Relaxed structures from a DFT study of an O vacancy near the interface of amorphous HfO2 on amorphous InGa3Zn2O8

They can include metastable forms and reference structures, such as a clean host or a free molecule. Learned potentials proposed many of the starting structures, and made any amorphous part.

A periodic cell (Ga30Hf40In10O159Zn20, charge +1, net moment 1 μB), relaxed in r2SCAN:
259
Lattice="11 0 0 0 11 0 0 0 25.96" pbc="T T T"
O 6.285 8.351 0.036
Ga 0.891 4.861 0.153
O 0.578 1.323 0.395
Ga 1.85 9.366 0.628
O 4.54 5.751 0.724
O 0.438 8.183 0.843
O 10.312 5.878 0.916
O 3.475 8.451 0.904
Zn 4.848 2.161 1.016
In 9.764 2.429 1.091
O 7.727 9.933 1.346
O 1.844 5.527 1.637
Zn 7.325 0.84 1.735
O 7.225 5.849 1.701
Zn 7.098 7.945 1.818
In 9.815 9.784 1.854
O 1.08 10.382 1.996
Ga 1.417 1.271 2.126
O 3.237 1.923 2.064
O 6.334 2.672 2.144
Zn 5.77 4.627 2.16
Ga 0.525 6.792 2.241
Ga 4.589 9.685 2.188
O 0.69 3.03 2.385
O 9.039 7.762 2.369
O 9.369 0.854 2.484
Ga 8.934 5.63 2.539
In 3.486 6.72 2.465
O 9.005 3.735 2.574
Zn 2.635 3.791 2.694
O 5.262 7.992 2.904
O 5.821 0.09 2.988
O 1.753 7.869 3.099
O 4.231 4.838 3.364
O 10.632 5.809 3.545
O 3.403 10.129 3.537
Zn 4.095 0.984 3.704
Zn 7.671 2.854 3.661
Ga 1.542 9.651 3.768
Ga 0.163 4.064 3.874
O 10.333 9.629 3.998
O 1.225 0.763 4.085
O 8.203 6.034 4.301
In 10.128 0.776 4.531
In 9.079 7.941 4.522
Ga 6.787 10.65 4.488
O 1.901 4.236 4.56
O 7.117 8.878 4.694
Ga 5.475 7.855 4.756
O 3.469 6.848 4.88
O 8.058 0.972 4.953
O 10.245 2.961 5.027
O 6.639 3.552 5.075
O 3.716 2.012 5.215
Ga 3.46 5.002 5.179
Ga 7.246 5.173 5.567
O 1.634 9.265 5.604
O 5.911 6.401 5.741
O 5.883 0.232 5.979
In 1.952 1.288 6.023
Ga 2.773 7.974 6.142
Zn 5.109 2.89 6.157
O 4.587 8.659 6.353
O 9.751 7.899 6.477
O 10.856 0.326 6.568
Zn 0.039 9.309 6.704
Ga 7.478 1.096 6.785
Ga 10.456 3.396 6.803
O 4.093 4.496 6.847
Ga 4.758 10.355 7.114
O 1.087 2.684 7.306
O 10.545 5.146 7.288
O 7.955 5.176 7.289
O 3.053 0.017 7.38
Zn 5.673 7.198 7.439
O 6.331 2.316 7.571
O 9.113 2.302 7.573
Ga 9.133 6.607 7.637
O 2.043 7.408 7.725
O 8.338 10.736 7.78
Ga 9.951 0.612 8.218
O 7.42 7.631 8.237
Zn 0.937 5.858 8.293
O 5.798 10.394 8.613
In 7.711 3.589 8.681
O 0.401 9.818 8.666
Ga 4.217 4.643 8.787
O 4.552 6.628 8.896
Ga 7.461 9.406 8.859
Ga 2.211 10.333 8.887
Zn 1.769 2.653 9.028
Zn 5.471 1.523 9.175
O 3.777 2.848 9.153
O 10.215 6.893 9.222
Ga 2.86 7.376 9.462
O 3.478 9.167 9.549
O 6.024 4.6 9.603
O 2.373 5.449 9.611
O 1.955 0.768 9.963
O 9.922 0.999 10.047
Ga 10.728 8.688 10.022
O 7.189 2.025 10.075
O 8.951 9.321 10.132
In 6.335 6.625 10.2
O 8.873 4.152 10.448
O 6.431 8.818 10.486
O 1.353 7.841 10.607
Ga 9.562 5.866 10.685
Ga 4.872 9.877 10.666
O 4.852 0.699 10.786
O 1.127 3.129 10.764
Ga 8.316 0.914 11.013
Zn 0.506 0.443 11.152
In 3.32 1.983 11.209
O 8.155 6.849 11.199
Ga 1.842 4.79 11.416
Zn 7.2 3.457 11.528
O 3.538 4.011 11.696
O 10.982 5.319 11.692
Ga 7.957 8.792 11.693
O 5.06 6.687 11.856
O 0.083 9.604 11.86
In 10.256 3.139 12.01
O 7.711 10.665 12.216
O 4.502 9.364 12.378
O 8.324 2.097 12.501
Ga 4.726 5.065 12.517
Ga 1.132 8.042 12.495
O 10.95 1.286 12.818
O 2.107 6.321 12.829
O 2.782 0.927 12.918
O 6.244 4.144 12.961
Zn 5.678 8.056 13.178
O 1.273 3.715 13.334
O 10.581 7.403 13.4
O 7.58 8.236 13.387
Zn 10.334 10.407 13.457
Zn 3.444 10.216 13.621
O 9.697 4.195 13.807
Hf 0.242 5.516 13.868
Hf 7.401 0.811 14.074
Hf 1.532 1.929 14.095
O 2.094 8.621 14.059
O 4.293 5.239 14.367
Zn 8.908 7.434 14.525
O 5.707 2.028 14.68
Hf 3.165 6.915 14.698
O 8.899 10.675 14.742
Hf 5.745 4.021 15.016
O 4.901 7.943 14.957
O 0.505 10.803 15.045
O 6.097 10.619 15.25
O 8.443 2.139 15.339
O 1.651 5.661 15.373
O 3.006 2.436 15.483
O 3.28 10.577 15.52
O 7.328 5.072 15.584
O 10.062 5.956 15.613
O 0.368 2.204 15.758
Hf 9.127 4.086 15.801
Hf 9.915 0.851 16.109
Hf 4.575 0.995 16.084
Hf 1.546 9.467 16.128
O 7.925 7.865 16.15
Hf 6.15 8.867 16.388
O 2.679 7.676 16.589
O 10.971 8.118 16.692
O 5.397 3.959 17.003
Hf 1.808 3.003 17.134
O 10.941 4.129 17.062
Hf 0.669 6.218 17.073
O 5.458 7.197 17.538
O 10.087 10.389 17.507
O 5.931 1.227 17.585
O 8.425 4.274 17.718
Hf 9.113 8.5 17.715
Hf 6.841 5.642 17.768
O 9.489 1.829 17.898
O 3.473 1.88 17.868
O 4.915 9.728 17.894
O 7.468 9.707 17.869
O 2.093 10.114 17.883
O 2.171 4.827 18.023
Hf 3.675 8.082 18.395
O 1.027 1.819 18.571
O 8.228 6.854 18.673
Hf 5.253 2.865 18.763
Hf 10.035 3.644 18.895
O 10.742 5.764 18.918
O 1.633 7.504 18.953
Hf 6.35 10.938 19.159
Hf 9.998 0.401 19.268
Hf 2.63 0.521 19.291
O 6.036 4.801 19.389
O 10.117 8.454 19.528
O 3.817 6.495 19.677
O 6.871 2.123 19.793
Hf 1.757 5.613 19.916
O 4.594 0.95 19.963
O 3.211 9.418 20.05
O 8.271 10.814 20.109
O 0.72 10.799 20.194
O 8.834 4.528 20.264
O 4.131 3.468 20.383
O 0.699 3.902 20.359
Hf 9.437 6.516 20.429
Hf 0.968 8.771 20.439
O 9.812 2.077 20.476
O 6.054 9.712 20.868
O 2.34 1.595 21.13
Hf 4.747 5.335 21.131
Hf 7.62 3.236 21.274
O 0.388 6.836 21.264
O 7.998 7.681 21.305
Hf 0.535 2.27 21.521
O 2.639 5.62 21.742
Hf 4.321 8.988 21.807
Hf 7.954 9.629 21.787
Hf 4.201 2.047 21.927
O 10.076 9.497 21.92
O 6.64 4.886 21.956
O 5.277 7.165 22.005
O 2.257 8.474 22.118
O 4.205 10.947 22.439
O 6.214 2.093 22.535
O 9.14 5.722 22.468
O 4.254 3.994 22.846
O 8.708 2.799 22.942
Hf 7.231 6.655 22.938
Hf 1.622 6.806 23.049
O 0.474 3.42 23.144
O 0.411 0.873 23.269
O 7.138 8.695 23.503
O 8.454 10.848 23.488
Hf 10.447 10.185 23.681
O 3.185 1.753 23.926
Hf 9.677 4.375 23.852
O 0.356 8.323 23.984
O 4.274 8.923 23.974
Hf 7.159 2.198 24.401
O 5.789 5.96 24.446
O 3.091 6.366 24.393
Hf 3.989 10.9 24.392
O 0.314 5.823 24.465
Hf 1.288 2.134 24.675
Hf 4.136 4.496 24.725
O 8.473 6.594 24.729
O 5.915 0.313 24.984
O 8.03 3.937 25.027
Hf 7.437 9.912 25.199
O 2.208 10.498 25.224
Hf 4.622 7.456 25.342
O 5.445 3.043 25.362
Hf 10.193 7.378 25.359
O 9.491 9.397 25.436
O 10.688 3.513 25.524
O 2.342 3.804 25.452
Zn 7.193 5.489 25.798
O 8.21 1.283 25.9

A periodic cell (Ga30Hf40In10O159Zn20, charge +2), relaxed in r2SCAN:
259
Lattice="11 0 0 0 11 0 0 0 25.96" pbc="T T T"
O 6.372 8.363 0.013
Ga 0.865 4.928 0.239
O 0.404 1.251 0.376
Ga 1.765 9.393 0.571
Zn 4.403 2.248 0.669
O 0.761 7.87 0.683
O 3.702 9.391 0.674
O 4.262 6.313 0.883
O 10.252 5.864 1.006
In 9.623 2.465 1.098
O 7.651 10.028 1.365
Zn 7.054 0.937 1.649
O 1.782 5.381 1.836
O 7.05 5.765 1.783
Zn 7.059 7.892 1.766
In 9.681 9.926 1.884
O 0.925 10.325 1.959
Ga 1.237 1.247 2.146
O 2.994 1.913 2.091
O 5.79 2.388 2.063
Ga 0.584 6.791 2.278
O 9.008 7.8 2.281
O 0.433 2.974 2.393
Ga 4.404 9.619 2.403
O 8.759 3.756 2.542
Ga 8.867 5.648 2.469
O 9.219 0.949 2.657
Zn 2.549 3.707 2.699
Zn 6.031 4.219 2.722
In 3.495 6.537 2.767
O 5.702 10.917 2.886
O 1.869 7.945 3.005
O 5.158 8.01 3.028
Zn 4.261 1.26 3.489
O 4.2 4.628 3.458
O 10.61 5.864 3.602
O 3.266 10.333 3.592
Ga 1.495 9.671 3.785
Ga 0.087 4.07 3.865
O 10.335 9.595 3.977
O 1.108 0.747 4.103
Zn 8.227 2.715 4.093
O 8.162 6.098 4.245
Ga 6.786 10.657 4.335
In 9.204 7.877 4.484
O 1.771 3.889 4.62
In 10.085 0.641 4.681
O 6.642 3.634 4.748
O 7.25 8.924 4.675
Ga 5.695 7.925 4.793
O 10.044 3.019 5.037
O 3.095 6.468 4.954
O 8.001 0.862 5.118
O 3.814 2.176 5.109
Ga 3.353 4.651 5.244
Ga 7.249 5.189 5.504
O 1.566 9.12 5.582
O 5.671 0.121 5.739
O 5.859 6.366 5.672
In 2.048 1.407 5.886
Zn 5.294 2.869 6.079
Ga 2.666 7.781 6.096
O 4.507 8.511 6.245
O 9.724 7.898 6.488
O 10.899 0.324 6.631
Ga 10.529 3.432 6.809
Zn 0.052 9.281 6.782
Ga 7.13 0.581 6.93
O 4.207 4.394 6.875
Ga 4.619 10.224 6.958
O 1.21 2.766 7.214
O 7.98 5.098 7.195
O 10.598 5.201 7.215
O 3.005 0.013 7.291
Zn 5.62 7.072 7.413
O 6.423 2.199 7.478
Ga 9.159 6.55 7.607
O 9.339 2.403 7.758
O 2.028 7.389 7.767
O 8.451 10.612 7.808
Ga 9.944 0.67 8.235
O 7.393 7.523 8.231
O 5.975 10.427 8.21
Zn 0.925 5.846 8.355
In 7.765 3.507 8.635
O 0.435 9.754 8.694
Ga 4.228 4.58 8.795
Ga 2.223 10.311 8.836
O 4.553 6.569 8.908
Ga 7.521 9.294 8.86
Zn 1.748 2.59 8.988
Zn 5.436 1.55 9.127
O 3.784 2.789 9.162
O 10.211 6.846 9.235
O 6.064 4.538 9.544
Ga 2.873 7.35 9.467
O 3.551 9.155 9.452
O 2.381 5.407 9.619
O 1.953 0.733 9.926
O 7.169 1.964 10.038
O 9.896 0.916 10.089
Ga 10.757 8.653 10.053
In 6.347 6.573 10.179
O 8.966 9.222 10.171
O 6.416 8.85 10.421
O 8.86 4.134 10.456
O 1.405 7.839 10.632
O 4.821 0.602 10.665
O 1.107 3.079 10.718
Ga 9.549 5.848 10.711
Ga 4.821 9.797 10.736
Ga 8.286 0.875 11.029
Zn 0.513 0.418 11.14
In 3.321 1.933 11.188
O 8.124 6.818 11.226
Ga 1.833 4.713 11.403
Zn 7.177 3.443 11.465
O 3.55 3.975 11.669
O 0.003 5.305 11.677
Ga 7.949 8.754 11.728
O 5.074 6.672 11.833
O 0.109 9.588 11.892
In 10.23 3.126 12.001
O 7.711 10.621 12.245
O 4.482 9.301 12.428
O 8.278 2.082 12.495
Ga 4.699 5.057 12.514
Ga 1.142 8.028 12.526
O 10.927 1.276 12.792
O 2.759 0.907 12.893
O 6.238 4.138 12.902
O 2.142 6.326 12.867
Zn 5.689 7.987 13.215
O 1.3 3.698 13.276
O 10.58 7.368 13.396
O 7.589 8.195 13.439
Zn 10.33 10.424 13.46
Zn 3.454 10.226 13.649
O 9.716 4.206 13.795
Hf 0.283 5.502 13.862
Hf 7.409 0.824 14.096
Hf 1.496 1.909 14.088
O 2.076 8.63 14.107
O 4.359 5.252 14.374
Zn 8.874 7.299 14.579
O 5.699 2.046 14.704
Hf 3.18 6.901 14.724
O 8.93 10.695 14.771
Hf 5.869 4.049 14.969
O 4.908 7.957 14.986
O 0.56 10.937 15.065
O 6.114 10.65 15.255
O 8.408 2.145 15.361
O 1.691 5.61 15.395
O 2.935 2.361 15.499
O 7.463 5.096 15.498
O 3.315 10.582 15.528
O 0.199 2.401 15.643
O 10.13 5.941 15.62
Hf 9.271 4.027 15.826
Hf 9.928 0.899 16.126
Hf 4.616 0.998 16.128
Hf 1.542 9.496 16.098
O 7.904 7.745 16.273
Hf 6.185 8.909 16.41
O 2.636 7.677 16.59
O 10.965 8.156 16.688
O 5.499 4.08 16.953
Hf 1.836 3.079 17.11
O 0.009 4.177 17.147
Hf 0.719 6.265 17.089
O 10.162 10.44 17.522
O 6.033 1.336 17.602
Hf 6.969 5.812 17.611
O 5.465 7.333 17.554
O 8.487 4.379 17.695
Hf 9.166 8.55 17.773
O 2.237 10.05 17.849
O 9.513 1.91 17.92
O 3.572 2.037 17.895
O 7.522 9.771 17.863
O 4.961 9.894 17.852
O 2.229 4.894 18.044
O 1.088 1.744 18.384
Hf 3.641 8.271 18.35
Hf 5.364 2.999 18.703
O 8.261 6.925 18.74
Hf 10.053 3.717 18.946
O 10.759 5.837 18.931
O 1.632 7.6 19.003
Hf 6.451 0.036 19.185
Hf 2.679 0.552 19.221
Hf 10.099 0.486 19.278
O 6.118 4.989 19.278
O 3.827 6.631 19.536
O 10.126 8.503 19.586
O 6.915 2.219 19.848
O 4.65 0.947 19.928
Hf 1.806 5.697 19.921
O 3.283 9.504 20.094
O 0.832 10.811 20.081
O 8.373 10.877 20.121
O 0.784 3.959 20.305
O 8.831 4.57 20.296
O 9.989 2.127 20.519
O 4.39 3.59 20.465
Hf 9.46 6.559 20.461
Hf 0.971 8.845 20.526
Hf 4.864 5.593 20.855
O 2.392 1.662 20.984
O 6.151 9.938 21.035
O 0.426 6.801 21.287
Hf 7.568 3.373 21.361
O 8.108 7.785 21.383
Hf 0.655 2.413 21.6
O 2.821 5.654 21.711
Hf 4.3 1.97 21.759
Hf 4.388 9.134 21.845
O 5.362 7.32 21.893
Hf 8.153 9.737 21.861
O 10.316 9.669 21.942
O 6.516 4.968 22.029
O 2.262 8.502 22.16
O 9.08 5.735 22.492
O 6.18 2.195 22.588
O 3.999 0.096 22.676
O 8.61 2.913 23.027
Hf 7.265 6.75 22.988
O 3.469 3.247 23.105
Hf 1.595 6.828 23.056
O 0.416 3.566 23.194
O 0.62 1.009 23.294
O 7.257 8.762 23.55
O 8.677 10.837 23.584
Hf 10.744 10.216 23.809
O 0.153 8.185 23.881
O 4.315 8.886 23.914
Hf 9.65 4.458 23.967
O 3.103 6.398 24.327
Hf 7.074 2.298 24.472
Hf 3.964 4.503 24.481
O 5.738 5.982 24.46
O 0.308 5.842 24.564
Hf 3.851 10.729 24.621
Hf 1.276 2.226 24.829
O 8.463 6.473 24.793
O 1.759 10.128 24.861
O 5.866 0.298 25.006
Hf 7.499 10.023 25.221
O 3.134 1.462 25.313
O 5.437 3.312 25.265
O 8.104 3.879 25.259
Hf 10.147 7.402 25.441
Hf 4.677 7.484 25.36
O 10.721 3.531 25.607
O 2.358 3.941 25.552
O 9.637 9.448 25.608
O 8.127 1.265 25.915
Zn 7.045 5.379 25.869

A periodic cell (Ga30Hf40In10O159Zn20, charge +2), relaxed in r2SCAN:
259
Lattice="11 0 0 0 11 0 0 0 25.96" pbc="T T T"
Zn 7.052 5.457 0.009
O 6.422 8.367 0.107
O 0.57 1.131 0.226
Zn 3.785 2.3 0.335
Ga 1.8 9.384 0.57
Ga 0.796 4.503 0.692
O 3.73 9.298 0.666
O 4.387 6.118 0.771
O 0.687 7.952 0.755
O 10.375 5.792 1.038
In 9.105 2.624 1.087
Zn 6.719 0.848 1.349
O 7.707 10.111 1.51
In 9.782 9.95 1.821
O 1.939 5.446 1.886
O 7.158 5.729 1.89
Zn 7.118 8.005 1.885
O 3.033 1.774 1.981
O 1.044 10.325 1.972
Ga 0.94 1.283 2.064
O 7.124 2.526 2.224
O 0.743 3.205 2.216
Ga 0.791 6.862 2.298
O 9.042 7.803 2.254
O 9.933 1.066 2.44
Ga 4.347 9.58 2.402
Ga 8.988 5.811 2.528
O 5.545 0.059 2.742
In 3.658 6.448 2.704
Zn 2.654 3.579 2.81
O 9.301 3.963 2.781
Zn 6.153 4.193 2.775
O 2.139 8.029 2.893
O 5.225 8.01 2.969
O 4.301 4.52 3.429
Zn 3.951 1.085 3.615
O 10.778 6.094 3.655
Ga 0.033 4.155 3.781
Ga 1.54 9.693 3.769
O 3.356 10.225 3.763
O 10.374 9.662 3.928
Zn 8.199 2.765 3.985
O 1.223 0.806 4.096
Ga 6.793 10.736 4.098
O 8.298 6.162 4.331
In 9.314 7.948 4.5
O 7.271 9.002 4.496
In 10.173 0.721 4.646
O 1.743 3.918 4.62
O 6.699 3.712 4.802
Ga 5.747 7.99 4.761
O 8.059 0.871 4.904
O 3.173 6.448 4.886
O 10.138 2.987 5.029
O 3.789 2.222 5.129
Ga 3.333 4.643 5.254
Ga 7.315 5.261 5.536
O 1.519 9.039 5.521
O 5.716 0.146 5.583
O 5.918 6.436 5.642
In 1.999 1.488 5.952
Zn 5.324 2.925 6.047
Ga 2.692 7.76 6.026
O 4.516 8.546 6.174
O 9.713 8.002 6.526
O 10.958 0.386 6.626
Ga 7.155 0.59 6.79
Ga 10.542 3.501 6.78
Zn 0.101 9.324 6.801
Ga 4.633 10.281 6.824
O 4.23 4.429 6.861
O 10.611 5.278 7.15
O 3.019 0.031 7.246
O 8 5.144 7.239
O 1.224 2.876 7.263
O 6.462 2.193 7.414
Zn 5.607 7.116 7.383
Ga 9.173 6.608 7.605
O 9.362 2.468 7.746
O 2.07 7.384 7.71
O 8.477 10.674 7.724
O 5.998 10.454 8.072
Ga 9.949 0.739 8.208
O 7.393 7.572 8.183
Zn 0.943 5.864 8.32
In 7.764 3.526 8.636
O 0.487 9.78 8.688
Ga 4.239 4.601 8.789
Ga 7.528 9.345 8.782
Ga 2.271 10.354 8.831
O 4.561 6.597 8.882
Zn 1.755 2.651 9.029
Zn 5.461 1.544 9.059
O 3.805 2.806 9.139
O 10.234 6.867 9.225
Ga 2.878 7.372 9.43
O 3.561 9.171 9.445
O 6.065 4.567 9.526
O 2.387 5.423 9.6
O 1.971 0.772 9.923
O 7.158 1.999 10.031
Ga 10.77 8.683 10.03
O 9.907 0.954 10.069
In 6.359 6.606 10.137
O 8.971 9.278 10.103
O 6.421 8.891 10.351
O 8.86 4.146 10.463
O 4.826 0.602 10.588
O 1.417 7.848 10.604
Ga 9.559 5.858 10.693
Ga 4.828 9.805 10.731
O 1.129 3.115 10.762
Ga 8.286 0.905 11.002
Zn 0.521 0.443 11.129
In 3.374 1.956 11.173
O 8.141 6.86 11.161
Ga 1.855 4.77 11.421
Zn 7.21 3.466 11.508
O 3.57 4.004 11.65
O 10.992 5.317 11.688
Ga 7.942 8.803 11.652
O 5.12 6.687 11.82
O 0.113 9.6 11.847
In 10.262 3.121 12.01
O 7.665 10.659 12.199
O 4.511 9.324 12.427
O 8.328 2.086 12.483
Ga 4.736 5.073 12.495
Ga 1.163 8.04 12.499
O 0.018 1.288 12.82
O 2.128 6.329 12.833
O 2.875 0.954 12.918
O 6.224 4.106 12.95
Zn 5.715 8.003 13.217
O 1.322 3.735 13.324
O 10.601 7.411 13.395
O 7.607 8.238 13.354
Zn 10.381 10.415 13.455
Zn 3.472 10.221 13.668
O 9.727 4.18 13.807
Hf 0.253 5.523 13.863
Hf 7.419 0.811 14.088
Hf 1.601 1.959 14.092
O 2.112 8.633 14.075
O 4.298 5.263 14.339
Zn 8.927 7.48 14.538
O 5.737 2.026 14.714
Hf 3.17 6.927 14.719
O 8.929 10.689 14.731
Hf 5.721 4.023 15.017
O 4.912 7.954 14.978
O 0.512 10.783 15.056
O 8.478 2.145 15.337
O 6.121 10.629 15.292
O 1.649 5.672 15.377
O 3.061 2.476 15.503
O 3.296 10.609 15.547
O 7.303 5.085 15.56
O 10.053 5.975 15.598
O 0.443 2.178 15.765
Hf 9.101 4.117 15.789
Hf 9.947 0.863 16.111
Hf 4.604 1.01 16.13
Hf 1.551 9.469 16.148
O 7.928 7.905 16.164
Hf 6.149 8.881 16.44
O 2.674 7.686 16.61
O 10.968 8.132 16.713
O 5.404 3.962 17.015
O 10.922 4.126 17.049
Hf 0.648 6.221 17.073
Hf 1.823 3.021 17.153
O 10.086 10.409 17.527
O 5.434 7.218 17.557
O 5.953 1.234 17.657
O 8.4 4.295 17.707
Hf 6.816 5.67 17.779
Hf 9.117 8.516 17.755
O 9.495 1.849 17.908
O 3.489 1.904 17.908
O 7.466 9.711 17.935
O 2.143 10.122 17.89
O 2.142 4.86 18.033
O 4.925 9.747 17.963
Hf 3.634 8.129 18.427
O 1.033 1.831 18.584
O 8.197 6.87 18.694
Hf 5.279 2.887 18.785
Hf 10.004 3.667 18.89
O 10.697 5.79 18.901
O 1.604 7.552 19.006
Hf 6.368 10.935 19.238
Hf 10.006 0.437 19.285
Hf 2.606 0.529 19.314
O 6.011 4.844 19.401
O 10.075 8.466 19.578
O 3.793 6.52 19.685
O 6.848 2.144 19.898
Hf 1.718 5.661 19.93
O 4.578 0.943 20.029
O 3.198 9.451 20.103
O 0.733 10.817 20.17
O 8.304 10.821 20.163
O 0.666 3.94 20.334
O 8.783 4.531 20.261
O 4.163 3.472 20.412
Hf 9.404 6.509 20.444
O 9.787 2.106 20.521
Hf 0.917 8.802 20.539
O 6.09 9.788 21.014
Hf 4.691 5.369 21.126
O 2.319 1.649 21.192
O 0.34 6.802 21.28
Hf 7.611 3.29 21.359
O 8.021 7.702 21.36
Hf 0.501 2.35 21.549
O 2.617 5.608 21.753
Hf 4.325 9.014 21.827
Hf 4.222 2 21.873
Hf 8.093 9.64 21.855
O 6.533 4.867 22.031
O 5.292 7.178 21.987
O 10.242 9.533 21.963
O 2.211 8.448 22.17
O 9.028 5.67 22.479
O 6.15 2.052 22.628
O 4.045 10.984 22.581
O 4.091 3.878 22.948
Hf 7.219 6.664 22.968
O 8.512 2.905 23.133
Hf 1.523 6.763 23.095
O 0.44 0.931 23.227
O 0.3 3.495 23.16
O 7.228 8.68 23.588
O 8.628 10.739 23.558
Hf 10.664 10.148 23.801
O 4.353 8.866 23.907
Hf 9.585 4.469 24.028
O 0.188 8.175 23.962
O 3.079 6.48 24.39
O 3.1 1.616 24.537
Hf 6.938 2.291 24.496
O 0.206 5.776 24.47
O 5.764 5.995 24.518
Hf 3.8 10.707 24.517
Hf 1.102 2.2 24.689
Hf 4.014 4.678 24.703
O 8.477 6.373 24.818
O 1.832 10.102 24.857
O 5.765 0.253 25.181
Hf 7.527 9.978 25.221
O 8.003 3.831 25.407
Hf 4.716 7.563 25.413
O 5.313 3.213 25.506
Hf 10.198 7.279 25.468
O 2.306 3.822 25.605
O 9.572 9.389 25.613
O 10.571 3.421 25.66
O 8.064 1.15 25.765
